Relaxed structures from a DFT study of these cases:
- a Ge dangling bond (backed by two Ge and one O) with added F near the interface of SiO2 on Ge(001)
- a Ge dangling bond (backed by two Ge and one O) near the interface of SiO2 on Ge(001)

They can include metastable forms and reference structures, such as a clean host or a free molecule. Learned potentials proposed many of the starting structures, and made any amorphous part.

A periodic cell (FGe96H3O71Si30), relaxed in HSE06:
201
Lattice="11.3532 0 0 0 11.3532 0 -0.0758 -0.4005 28.642" pbc="T T T"
O 11.32 5.702 0.389
O 5.635 11.208 0.385
Ge 9.847 10.106 0.635
Ge 6.929 6.866 0.807
Ge 10.269 4.375 0.89
Ge 6.691 1.105 1.045
Ge 2.002 1.842 1.11
Ge 3.648 3.681 1.054
Ge 1.136 6.787 1.143
Ge 4.51 10.034 1.059
Ge 8.428 5.463 2.159
Ge 11.176 8.571 2.159
Ge 0.051 2.733 2.298
Ge 5.648 8.323 2.33
Ge 8.44 11.26 2.263
Ge 5.46 2.714 2.37
Ge 2.706 5.459 2.428
Ge 2.854 11.283 2.373
Ge 9.815 7.016 3.583
Ge 9.89 1.318 3.654
Ge 7.02 4.106 3.659
Ge 4.181 6.93 3.718
Ge 1.328 9.832 3.651
Ge 7.096 9.767 3.718
Ge 4.218 1.26 3.885
Ge 1.318 4.109 3.882
Ge 8.449 2.706 5.088
Ge 5.629 5.529 5.115
Ge 11.215 5.612 5.109
Ge 2.736 8.384 5.081
Ge 8.474 8.353 5.135
Ge 11.288 11.24 5.1
Ge 2.767 2.684 5.24
Ge 5.666 11.168 5.177
Ge 9.827 4.158 6.52
Ge 1.329 6.98 6.539
Ge 7.027 6.953 6.541
Ge 4.167 9.771 6.531
Ge 9.889 9.795 6.533
Ge 1.322 1.268 6.585
Ge 7.067 1.277 6.553
Ge 4.217 4.127 6.574
Ge 11.257 2.734 7.933
Ge 2.763 5.548 7.949
Ge 5.588 8.356 7.938
Ge 5.628 2.689 7.973
Ge 8.426 5.54 7.971
Ge 11.287 8.391 7.983
Ge 2.755 11.194 7.962
Ge 8.468 11.203 7.958
Ge 7.005 9.781 9.347
Ge 4.183 1.258 9.37
Ge 9.868 1.302 9.351
Ge 1.344 4.118 9.368
Ge 7.031 4.117 9.399
Ge 4.186 6.954 9.374
Ge 9.855 6.952 9.39
Ge 1.344 9.807 9.409
Ge 11.271 -0.086 10.787
Ge 2.753 2.671 10.781
Ge 8.452 2.678 10.786
Ge 5.595 5.53 10.796
Ge 11.289 5.53 10.799
Ge 2.782 8.38 10.782
Ge 8.409 8.377 10.782
Ge 5.593 11.183 10.784
Ge 7.028 1.242 12.18
Ge 4.184 4.08 12.184
Ge 9.885 4.065 12.206
Ge 1.371 6.974 12.183
Ge 6.995 6.964 12.226
Ge 4.175 9.785 12.237
Ge 9.807 9.856 12.154
Ge 1.336 1.286 12.256
Ge 11.279 8.478 13.486
Ge 5.607 2.628 13.58
Ge 2.787 5.516 13.575
Ge 8.449 5.501 13.552
Ge 2.729 -0.175 13.664
Ge 8.385 -0.157 13.667
Ge 11.285 2.69 13.714
Ge 5.562 8.367 13.685
Ge 9.919 6.975 14.807
Ge 7.02 4.079 14.949
Ge 4.154 1.257 15.037
Ge 9.861 1.196 15.109
Ge 1.327 4.217 15.069
Ge 4.123 6.941 15.08
Ge 1.331 9.734 15.091
Ge 6.96 9.774 15.133
Ge 0.362 6.17 16.215
Ge 8.636 2.893 16.342
Ge 3.02 2.997 16.302
Ge 5.455 5.304 16.326
Ge 2.223 7.833 16.326
Ge 8.68 8.442 16.255
F 9.926 4.087 16.419
Ge 5.521 -0.117 16.524
Ge 11.009 10.868 16.5
O 9.91 9.543 16.834
O 4.221 4.168 16.865
O 6.609 1.02 17.34
O 8.228 7.629 17.74
O 2.418 2.35 17.843
O 6.418 5.679 17.773
O 10.927 6.186 17.805
H 2.538 8.187 17.778
O 4.605 10.443 17.837
O 8.338 2.719 18.072
O 5.673 8.085 18.133
O 11.29 -0.027 18.193
Si 6.905 7.07 18.447
Si 7.026 1.937 18.612
O 1.244 4.518 18.755
Si 5.167 9.388 18.936
O 5.868 2.964 19.017
Si 2.214 3.295 19.134
Si 0.165 5.631 19.191
O 8.975 10.565 19.358
Si 10.576 10.739 19.528
O 3.571 3.975 19.643
O 6.428 9.99 19.718
O 7.303 1.085 19.942
O 11.117 9.268 19.906
O 0.865 6.879 19.955
O 7.248 7.009 20.046
O 4.06 8.916 19.993
O 10.393 4.96 20.118
Si 5.06 3.742 20.153
Si 7.65 10.89 20.206
O 1.648 2.425 20.371
O 5.616 5.196 20.487
O 10.868 0.406 20.746
Si 0.531 8.207 20.81
O 9.573 2.659 21.192
Si 6.89 5.881 21.16
Si 9.591 4.271 21.324
O 8.083 4.812 21.29
Si 3.423 8.42 21.384
O 1.886 8.904 21.358
O 3.399 6.797 21.511
O 5.066 2.966 21.571
O 7.857 10.643 21.779
Si 10.452 1.474 21.873
Si 1.63 2.92 21.915
O 1.701 4.564 21.851
O 11.071 7.717 22.128
Si 2.685 5.71 22.489
O 0.364 2.19 22.57
O 4.223 9.1 22.613
O 10.315 4.624 22.733
O 6.496 6.395 22.654
O 2.87 2.449 22.819
Si 4.246 3.284 22.931
O 9.669 0.691 23.051
Si 8.19 0.071 23.152
O 3.881 4.849 23.174
O 7.179 1.306 23.389
O 1.773 6.59 23.494
O 4.859 0.168 23.572
Si 0.375 7.419 23.584
Si 4.367 10.029 23.929
Si 5.808 1.291 24.231
O 5.12 2.743 24.151
Si 9.921 5.164 24.196
O 8.338 5.372 24.152
Si 7.065 6.334 24.178
O 0.633 8.85 24.269
O 7.991 10.377 24.361
O 10.696 6.553 24.464
O 7.532 7.821 24.554
O 2.921 10.189 24.61
O 5.511 9.424 24.912
Si 7.109 9.262 25.125
Si 1.649 9.512 25.316
O 10.224 4.146 25.418
O 6.138 5.739 25.389
O 6.103 1.024 25.804
O 8.302 2.453 26.075
O 0.822 10.589 26.204
O 2.229 8.332 26.259
Si 9.205 3.697 26.594
H 9.624 7.873 26.648
O 7.53 9.306 26.695
Si 6.88 2.069 26.765
O 6.015 3.453 26.849
Si 6.539 4.989 26.79
O 8.168 4.922 26.94
Si 8.651 8.506 27.561
Si 2.447 8.351 27.849
Si 0.824 10.863 27.802
O 9.942 3.245 27.947
O 1.68 0.848 28.083
O 5.943 5.759 28.09
O 7.197 1.475 28.215
O 3.949 8.78 28.228
H 3.924 3.63 28.257
O 2.054 6.912 28.423
O 1.476 9.514 28.478
O 10.758 -0.33 28.55
O 8.021 7.466 28.602
